Relaxed structures: Pm-3n W(110) on P63/mcm Y5Si3(10-10)

3 cells of W(110) on 2 of Y5Si3(10-10), with [1-11] along [1-210]; the film is strained by +3.4% and −3.3% in the plane and +0.4% along its normal. The learned potential PET-MAD placed the film on the substrate, for up to three pairs of terminations. DFT then relaxed up to 6 Å on each side of the interface, with the rest of the substrate held and the rest of the film rigid, and the same atoms of each slab alone.

The interface (Si24W96Y40), relaxed in r2SCAN+rVV10:
160
Lattice="0 8.4368 0 -12.7556 0 0 0 0 40.96" pbc="T T F"
Y -7.973 1.085 6.652
Y -1.595 1.085 6.652
Y -11.158 7.353 6.65
Y -4.78 7.353 6.65
Y -12.753 4.222 7.226
Y -9.56 4.218 7.219
Y -6.375 4.222 7.226
Y -3.182 4.218 7.219
Si -11.155 1.629 7.495
Si -4.778 1.629 7.495
Si -7.974 6.803 7.501
Si -1.596 6.803 7.501
Si -7.971 2.568 9.152
Si -1.594 2.568 9.152
Si -11.155 5.871 9.154
Si -4.777 5.871 9.154
Y -12.753 -0.001 9.593
Y -9.564 0.003 9.595
Y -6.375 -0.001 9.593
Y -3.186 0.003 9.595
Y -11.162 3.181 10.25
Y -4.784 3.181 10.25
Y -7.974 5.257 10.251
Y -1.596 5.257 10.251
Si -11.161 0.895 12.023
Si -4.783 0.895 12.023
Y -7.972 2.165 12.023
Y -1.594 2.165 12.023
Y -11.161 6.272 12.023
Y -4.783 6.272 12.023
Si -7.972 7.542 12.023
Si -1.594 7.542 12.023
Y -11.161 3.192 13.802
Y -4.783 3.192 13.802
Y -7.972 5.245 13.802
Y -1.594 5.245 13.802
Y -9.567 0 14.459
Y -6.378 0 14.459
Y -3.189 0 14.459
Y 0 0 14.459
Si -11.229 5.884 14.822
Si -7.951 2.535 14.895
Si -1.502 2.551 14.869
Si -4.884 5.884 14.857
Si -1.647 6.792 16.336
Si -4.812 1.647 16.498
Si -7.862 6.827 16.532
Si -11.204 1.556 16.565
Y -3.208 4.235 16.569
Y -12.712 4.198 16.946
Y -6.487 4.205 16.998
Y -10.723 7.211 17.287
Y -7.83 1.047 17.524
Y -1.829 1.097 17.453
Y -4.899 7.371 17.473
Y -10.003 3.432 18.63
Si -2.011 3.468 19.059
Si -4.224 5.056 19.115
Y -1.517 6.545 19.191
Y -4.61 2.125 19.53
Y -12.132 0.663 19.556
Y -8.144 6.124 19.565
Si -7.305 3.272 19.741
Si -11.349 5.959 19.745
W -8.6 1.185 20.442
W -12.669 3.887 20.396
W -4.251 7.226 20.48
W -1.912 1.933 21.174
W -5.711 4.747 21.174
W -2.604 4.869 21.201
W -6.634 8.006 21.208
W -10.1 7.631 21.273
W -10.884 2.249 21.389
W -8.412 3.579 22.111
W -10.523 4.944 22.12
W -12.695 6.294 22.093
W -6.326 2.137 22.214
W -2.012 7.723 22.189
W -4.157 0.727 22.28
W -0.473 3.426 22.925
W -3.665 3.461 22.895
W -7.86 6.355 22.885
W -12.098 0.664 22.973
W -8.935 0.678 23.007
W -4.726 6.296 22.952
W -2.051 5.589 23.842
W -1.999 1.388 23.935
W -10.522 2.819 23.938
W -6.292 4.226 23.876
W -10.545 7.015 23.902
W -6.304 8.418 23.932
W -12.158 4.892 24.74
W -7.874 2.105 24.779
W -4.693 2.11 24.799
W -8.938 4.962 24.751
W -3.639 7.694 24.781
W -0.445 7.72 24.773
W -2.04 3.505 25.647
W -10.544 0.683 25.663
W -12.664 2.091 25.677
W -4.162 4.905 25.658
W -6.291 6.309 25.653
W -8.42 7.713 25.684
W -5.743 0.688 26.563
W -2.585 0.697 26.563
W -9.995 3.5 26.563
W -6.837 3.509 26.563
W -11.088 6.321 26.563
W -1.491 6.312 26.563
W -8.418 1.394 27.452
W -4.164 2.801 27.453
W -12.67 4.207 27.452
W -8.416 5.613 27.453
W -4.166 7.019 27.452
W -12.668 8.426 27.453
W -11.088 2.103 28.341
W -1.493 2.093 28.341
W -5.745 4.905 28.341
W -2.585 4.915 28.341
W -9.997 7.718 28.341
W -6.837 7.728 28.341
W -4.172 0.684 29.234
W -8.424 3.496 29.234
W -12.676 6.308 29.234
W -6.3 2.092 29.27
W -10.552 4.904 29.27
W -2.049 7.717 29.27
W -12.149 0.671 30.114
W -8.927 0.718 30.128
W -3.645 3.483 30.114
W -0.423 3.53 30.128
W -7.897 6.295 30.114
W -4.675 6.342 30.128
W -2.055 1.384 30.99
W -10.541 2.789 30.972
W -6.307 4.197 30.99
W -2.037 5.601 30.972
W -10.559 7.009 30.99
W -6.289 8.413 30.972
W -4.727 2.068 31.963
W -8.979 4.88 31.963
W -0.475 7.692 31.963
W -7.875 2.112 32.057
W -12.127 4.925 32.057
W -3.623 7.737 32.057
W -10.534 0.675 32.628
W -2.03 3.487 32.628
W -6.282 6.3 32.628
W -12.673 2.06 32.693
W -4.17 4.872 32.693
W -8.421 7.684 32.693
W -6.071 0.632 33.495
W -10.323 3.445 33.495
W -1.819 6.257 33.495
W -2.478 0.976 33.661
W -6.73 3.788 33.661
W -10.982 6.6 33.661
W -4.37 2.792 34.345
W -8.622 5.605 34.345
W -0.118 8.417 34.345

The strained slab of Pm-3n W(110) alone (W96), relaxed in r2SCAN+rVV10:
96
Lattice="0 8.4368 0 -12.7556 0 0 0 0 26.88" pbc="T T F"
W -8.595 1.335 6.521
W -0.092 4.147 6.521
W -4.344 6.96 6.521
W -10.949 2.346 7.248
W -2.445 5.159 7.248
W -6.697 7.971 7.247
W -1.918 2.088 7.365
W -6.17 4.9 7.365
W -10.421 7.712 7.365
W -4.187 0.694 8.159
W -8.439 3.507 8.16
W -12.691 6.319 8.16
W -6.329 2.097 8.25
W -10.581 4.909 8.25
W -2.077 7.721 8.25
W -12.179 0.699 8.826
W -3.676 3.511 8.826
W -7.928 6.324 8.826
W -8.997 0.659 8.91
W -0.493 3.472 8.911
W -4.745 6.284 8.911
W -2.056 1.397 9.908
W -10.567 2.792 9.888
W -6.308 4.209 9.908
W -2.063 5.605 9.888
W -10.56 7.021 9.908
W -6.315 8.417 9.888
W -4.692 2.119 10.748
W -8.944 4.931 10.748
W -0.44 7.743 10.748
W -7.904 2.074 10.773
W -12.156 4.887 10.773
W -3.653 7.699 10.773
W -10.566 0.688 11.64
W -2.062 3.5 11.64
W -6.314 6.312 11.64
W -12.688 2.081 11.666
W -4.184 4.894 11.666
W -8.436 7.706 11.666
W -5.757 0.685 12.55
W -2.599 0.694 12.55
W -10.009 3.497 12.55
W -6.85 3.506 12.55
W -11.102 6.318 12.55
W -1.505 6.309 12.55
W -8.432 1.391 13.439
W -4.178 2.798 13.441
W -12.684 4.204 13.439
W -8.43 5.61 13.441
W -4.18 7.016 13.439
W -12.682 8.423 13.441
W -11.102 2.1 14.329
W -1.507 2.09 14.329
W -5.759 4.902 14.329
W -2.599 4.912 14.329
W -10.011 7.715 14.329
W -6.851 7.725 14.329
W -4.186 0.681 15.222
W -8.438 3.493 15.222
W -12.69 6.305 15.222
W -6.314 2.089 15.258
W -10.566 4.901 15.258
W -2.062 7.714 15.258
W -12.163 0.668 16.101
W -8.941 0.715 16.115
W -3.659 3.48 16.101
W -0.437 3.527 16.115
W -7.911 6.292 16.101
W -4.689 6.339 16.115
W -2.069 1.381 16.978
W -10.555 2.786 16.959
W -6.321 4.194 16.978
W -2.051 5.598 16.959
W -10.573 7.006 16.978
W -6.303 8.41 16.959
W -7.889 2.109 18.044
W -4.741 2.065 17.951
W -12.141 4.922 18.044
W -8.993 4.877 17.951
W -3.637 7.734 18.044
W -0.489 7.689 17.951
W -10.548 0.672 18.616
W -2.044 3.485 18.616
W -6.296 6.297 18.616
W -12.687 2.057 18.68
W -4.183 4.869 18.68
W -8.435 7.681 18.68
W -6.085 0.629 19.483
W -10.337 3.442 19.483
W -1.833 6.254 19.483
W -2.492 0.973 19.649
W -6.744 3.785 19.649
W -10.996 6.597 19.649
W -4.384 2.789 20.333
W -8.636 5.602 20.333
W -0.132 8.414 20.333

The interface (Si24W96Y40), relaxed in r2SCAN+rVV10:
160
Lattice="0 8.4368 0 -12.7556 0 0 0 0 40.96" pbc="T T F"
Si -7.964 2.404 6.742
Si -1.586 2.404 6.742
Si -11.147 6.027 6.745
Si -4.77 6.027 6.745
Y -9.567 0.005 7.152
Y -3.19 0.005 7.152
Y -6.379 8.428 7.152
Y -0.001 8.428 7.152
Y -11.176 3.236 7.583
Y -4.799 3.236 7.583
Y -7.991 5.195 7.582
Y -1.613 5.195 7.582
Si -11.165 0.955 9.51
Si -4.787 0.955 9.51
Y -7.975 2.166 9.543
Y -1.597 2.166 9.543
Y -11.162 6.266 9.542
Y -4.785 6.266 9.542
Si -7.978 7.477 9.509
Si -1.6 7.477 9.509
Y -11.165 3.198 11.296
Y -4.788 3.198 11.296
Y -7.971 5.238 11.295
Y -1.594 5.238 11.295
Y -9.567 0 11.951
Y -6.378 0 11.951
Y -3.189 0 11.951
Y 0 0 11.951
Si -7.972 2.557 12.394
Si -1.594 2.557 12.394
Si -11.161 5.88 12.394
Si -4.783 5.88 12.394
Si -11.161 1.662 13.944
Si -4.783 1.662 13.944
Si -7.972 6.775 13.944
Si -1.594 6.775 13.944
Y -9.567 4.218 14.387
Y -6.378 4.218 14.387
Y -3.189 4.218 14.387
Y 0 4.218 14.387
Y -11.176 7.407 15.031
Y -8.021 1.023 15.089
Y -1.579 1.038 15.058
Y -4.747 7.417 15.067
Si -1.433 3.325 16.737
Si -4.812 5.138 16.724
Y -7.941 6.333 16.727
Y -11.238 2.183 16.776
Si -8.137 3.287 16.82
Si -11.164 5.146 16.836
Y -1.512 6.383 16.813
Y -4.808 1.963 16.924
Y -10.933 7.479 18.509
Y -1.56 0.88 18.702
Y -3.039 4.306 18.885
Y -8.267 1.138 18.979
Y -6.344 4.056 18.954
Y -4.798 7.366 18.997
Si -7.834 6.83 19.433
Si -11.606 1.762 19.534
Y -9.705 4.14 19.458
Y -0.011 4.749 19.591
Si -5.766 1.298 20.227
Si -2.039 6.725 20.371
W -3.795 2.556 21.093
W -0.872 2.308 21.195
W -12.318 8.172 21.162
W -5.023 5.057 21.3
W -9.425 7.795 21.27
W -7.925 5.355 21.44
W -6.514 7.516 21.77
W -2.353 0.324 21.88
W -10.761 1.794 21.885
W -6.685 3.043 21.869
W -2.294 4.558 21.919
W -10.881 5.839 21.878
W -4.956 1.035 22.816
W -0.746 6.622 22.813
W -3.913 6.663 22.825
W -8.224 0.97 22.865
W -12.444 3.801 22.866
W -9.258 3.82 22.927
W -0.199 0.995 23.756
W -2.34 2.397 23.765
W -4.469 3.799 23.776
W -6.568 5.247 23.793
W -8.699 6.644 23.807
W -10.864 8.012 23.759
W -10.322 2.385 24.646
W -7.098 2.409 24.61
W -11.371 5.239 24.631
W -1.79 5.215 24.625
W -6.054 8.025 24.587
W -2.853 8.049 24.625
W -8.705 0.31 25.536
W -4.463 1.689 25.538
W -0.206 3.113 25.531
W -8.705 4.506 25.546
W -4.445 5.932 25.521
W -0.213 7.324 25.529
W -11.382 1.01 26.43
W -1.786 0.999 26.43
W -6.038 3.812 26.43
W -2.878 3.822 26.43
W -10.29 6.624 26.43
W -7.13 6.634 26.43
W -6.582 1.005 27.348
W -8.713 2.407 27.313
W -10.834 3.817 27.348
W -0.209 5.219 27.313
W -2.33 6.63 27.348
W -4.461 8.031 27.313
W -3.91 2.406 28.229
W -0.752 2.415 28.23
W -8.162 5.219 28.229
W -5.004 5.228 28.23
W -12.414 8.031 28.229
W -9.256 8.04 28.23
W -2.333 0.301 29.118
W -10.835 1.708 29.12
W -6.585 3.113 29.118
W -2.332 4.52 29.12
W -10.837 5.925 29.118
W -6.583 7.332 29.12
W -8.167 0.992 30.013
W -4.999 1.014 30.012
W -12.419 3.804 30.013
W -9.251 3.826 30.012
W -3.916 6.617 30.013
W -0.747 6.639 30.012
W -0.203 1.003 30.909
W -2.33 2.406 30.898
W -4.455 3.815 30.909
W -6.582 5.218 30.898
W -8.707 6.627 30.909
W -10.834 8.031 30.898
W -10.322 2.368 31.779
W -7.092 2.45 31.779
W -1.818 5.181 31.779
W -11.344 5.262 31.779
W -6.07 7.993 31.779
W -2.84 8.075 31.779
W -8.735 0.268 32.757
W -4.429 1.74 32.755
W -0.232 3.08 32.757
W -8.681 4.552 32.755
W -4.484 5.892 32.757
W -0.177 7.365 32.755
W -11.434 0.979 33.558
W -1.736 1.025 33.561
W -5.988 3.837 33.561
W -2.93 3.791 33.558
W -10.24 6.649 33.561
W -7.182 6.604 33.558
W -6.575 0.992 34.22
W -10.827 3.804 34.22
W -2.324 6.617 34.22
W -8.693 2.406 34.257
W -0.19 5.218 34.257
W -4.441 8.031 34.257

The strained slab of Pm-3n W(110) alone (W96), relaxed in r2SCAN+rVV10:
96
Lattice="0 8.4368 0 -12.7556 0 0 0 0 26.88" pbc="T T F"
W -0.955 2.133 6.968
W -3.724 2.702 6.968
W -5.207 4.946 6.968
W -7.976 5.515 6.968
W -9.459 7.758 6.968
W -12.228 8.327 6.968
W -2.412 0.204 7.566
W -10.77 1.818 7.565
W -6.664 3.016 7.566
W -2.266 4.63 7.565
W -10.916 5.829 7.566
W -6.518 7.443 7.566
W -8.196 0.978 8.499
W -4.984 1.044 8.499
W -12.448 3.79 8.499
W -9.236 3.856 8.499
W -3.944 6.602 8.499
W -0.732 6.669 8.499
W -2.338 2.416 9.433
W -6.59 5.229 9.433
W -10.842 8.041 9.433
W -0.212 1.011 9.452
W -4.464 3.823 9.452
W -8.716 6.636 9.452
W -10.315 2.411 10.271
W -7.117 2.423 10.272
W -11.368 5.235 10.271
W -1.812 5.223 10.271
W -6.064 8.036 10.271
W -2.865 8.047 10.271
W -8.718 0.316 11.19
W -4.461 1.706 11.191
W -0.215 3.128 11.19
W -8.713 4.518 11.191
W -4.466 5.94 11.19
W -0.209 7.33 11.191
W -11.388 1.016 12.081
W -1.793 1.006 12.082
W -6.045 3.818 12.082
W -2.885 3.829 12.081
W -10.296 6.631 12.082
W -7.136 6.641 12.081
W -6.588 1.012 12.999
W -8.719 2.414 12.964
W -10.84 3.824 12.999
W -0.215 5.226 12.964
W -2.337 6.636 12.999
W -4.467 8.038 12.964
W -3.917 2.413 13.881
W -0.758 2.422 13.881
W -8.168 5.226 13.881
W -5.01 5.234 13.881
W -12.42 8.038 13.881
W -9.262 8.047 13.881
W -2.34 0.307 14.77
W -10.842 1.714 14.772
W -6.592 3.12 14.77
W -2.338 4.527 14.772
W -10.844 5.932 14.77
W -6.59 7.339 14.772
W -8.174 0.999 15.665
W -5.006 1.021 15.664
W -12.426 3.811 15.665
W -9.258 3.833 15.664
W -3.922 6.624 15.665
W -0.754 6.646 15.664
W -2.337 2.413 16.549
W -6.589 5.225 16.549
W -10.841 8.037 16.549
W -0.21 1.01 16.56
W -4.462 3.822 16.56
W -8.714 6.634 16.56
W -10.329 2.375 17.431
W -7.099 2.457 17.43
W -1.825 5.188 17.431
W -11.35 5.269 17.43
W -6.077 8 17.431
W -2.847 8.082 17.43
W -8.742 0.274 18.408
W -4.436 1.747 18.407
W -0.238 3.087 18.408
W -8.688 4.559 18.407
W -4.49 5.899 18.408
W -0.184 7.372 18.407
W -11.44 0.986 19.21
W -1.742 1.032 19.212
W -5.994 3.844 19.212
W -2.937 3.798 19.21
W -7.189 6.61 19.21
W -10.246 6.656 19.212
W -6.582 0.999 19.872
W -8.7 2.413 19.908
W -10.834 3.811 19.872
W -0.196 5.225 19.908
W -2.33 6.623 19.872
W -4.448 8.037 19.908

The interface (Si24W96Y40), relaxed in r2SCAN+rVV10:
160
Lattice="0 8.4368 0 -12.7556 0 0 0 0 40.96" pbc="T T F"
Si -7.964 2.404 6.585
Si -1.586 2.404 6.585
Si -11.147 6.027 6.587
Si -4.77 6.027 6.587
Y -9.567 0.005 6.995
Y -3.19 0.005 6.995
Y -6.379 8.428 6.995
Y -0.001 8.428 6.995
Y -11.176 3.236 7.426
Y -4.799 3.236 7.426
Y -7.991 5.195 7.425
Y -1.613 5.195 7.425
Si -11.165 0.955 9.353
Si -4.787 0.955 9.353
Y -7.975 2.166 9.385
Y -1.597 2.166 9.385
Y -11.162 6.266 9.385
Y -4.785 6.266 9.385
Si -7.978 7.477 9.352
Si -1.6 7.477 9.352
Y -11.165 3.198 11.139
Y -4.788 3.198 11.139
Y -7.971 5.238 11.138
Y -1.594 5.238 11.138
Y -9.567 0 11.794
Y -6.378 0 11.794
Y -3.189 0 11.794
Y 0 0 11.794
Si -7.972 2.557 12.237
Si -1.594 2.557 12.237
Si -11.161 5.88 12.237
Si -4.783 5.88 12.237
Si -11.161 1.662 13.787
Si -4.783 1.662 13.787
Si -7.972 6.775 13.787
Si -1.594 6.775 13.787
Y -9.567 4.218 14.23
Y -6.378 4.218 14.23
Y -3.189 4.218 14.23
Y 0 4.218 14.23
Y -8.031 1.034 14.873
Y -4.798 7.34 14.859
Y -11.153 7.42 14.855
Y -1.661 1.002 15.032
Si -1.352 3.434 16.446
Si -7.879 3.342 16.636
Si -4.941 4.923 16.616
Si -11.146 5.211 16.625
Y -7.926 6.379 16.589
Y -5.129 1.896 16.66
Y -11.192 2.146 16.733
Y -1.636 6.319 16.916
Y -4.84 7.125 18.353
Y -3.154 3.35 18.509
Y -8.053 1.141 18.588
Y -11.068 7.589 18.641
Y -9.534 4.198 18.91
Y -12.66 4.367 19.014
Si -0.205 1.466 19.059
Si -8.395 6.782 19.285
Y -6.395 4.235 19.547
Si -5.365 1.466 19.79
Y -2.676 0.47 19.899
Si -0.81 6.835 19.908
W -10.878 2.007 20.341
W -2.554 5.207 20.442
W -6.556 7.707 20.617
W -9.218 0.153 21.224
W -0.923 2.918 21.192
W -12.588 0.126 21.352
W -4.018 2.888 21.432
W -4.832 5.955 21.411
W -8.669 5.666 21.465
W -8.794 2.907 22.113
W -10.936 4.268 22.146
W -6.649 1.578 22.164
W -0.218 5.723 22.229
W -4.502 0.145 22.34
W -2.342 7.129 22.307
W -1.873 1.528 22.988
W -6.12 4.362 23.024
W -10.399 7.147 22.969
W -7.204 7.114 23.047
W -11.433 1.523 23.056
W -2.906 4.354 23.098
W -8.776 0.823 23.913
W -0.28 3.617 23.926
W -4.53 2.262 23.997
W -8.799 5.016 24.002
W -4.524 6.448 24.044
W -0.261 7.86 23.99
W -10.377 2.921 24.836
W -7.193 2.95 24.822
W -11.426 5.745 24.84
W -6.136 0.121 24.85
W -2.921 0.145 24.869
W -1.85 5.736 24.868
W -10.905 0.126 25.736
W -0.265 1.538 25.73
W -8.786 7.167 25.726
W -2.391 2.935 25.752
W -4.529 4.342 25.75
W -6.669 5.736 25.764
W -8.221 1.529 26.643
W -5.063 1.538 26.643
W -12.473 4.341 26.643
W -9.315 4.35 26.643
W -3.969 7.154 26.643
W -0.811 7.162 26.643
W -2.391 0.83 27.534
W -10.896 2.236 27.532
W -6.643 3.643 27.534
W -2.393 5.048 27.532
W -10.895 6.455 27.534
W -6.644 7.86 27.532
W -12.475 0.122 28.422
W -9.315 0.132 28.422
W -3.971 2.934 28.422
W -0.811 2.945 28.422
W -8.223 5.747 28.422
W -5.063 5.757 28.422
W -6.65 1.525 29.315
W -10.902 4.337 29.315
W -2.398 7.15 29.315
W -4.527 0.121 29.351
W -8.779 2.933 29.351
W -0.275 5.746 29.351
W -1.872 1.512 30.194
W -11.405 1.559 30.208
W -6.123 4.325 30.194
W -2.902 4.372 30.208
W -10.375 7.137 30.194
W -7.154 7.184 30.208
W -8.767 0.818 31.052
W -4.534 2.226 31.071
W -0.264 3.63 31.052
W -8.785 5.038 31.071
W -4.516 6.442 31.052
W -0.282 7.85 31.071
W -2.954 0.097 32.044
W -7.205 2.909 32.044
W -11.457 5.721 32.044
W -6.101 0.142 32.137
W -10.353 2.954 32.137
W -1.849 5.766 32.137
W -0.257 1.517 32.709
W -4.509 4.329 32.709
W -8.761 7.141 32.709
W -10.9 0.089 32.773
W -2.396 2.901 32.773
W -6.648 5.713 32.773
W -8.549 1.474 33.576
W -0.045 4.286 33.576
W -4.297 7.098 33.576
W -4.957 1.817 33.742
W -9.209 4.63 33.742
W -0.705 7.442 33.742
W -2.597 0.822 34.425
W -6.849 3.634 34.425
W -11.1 6.446 34.425
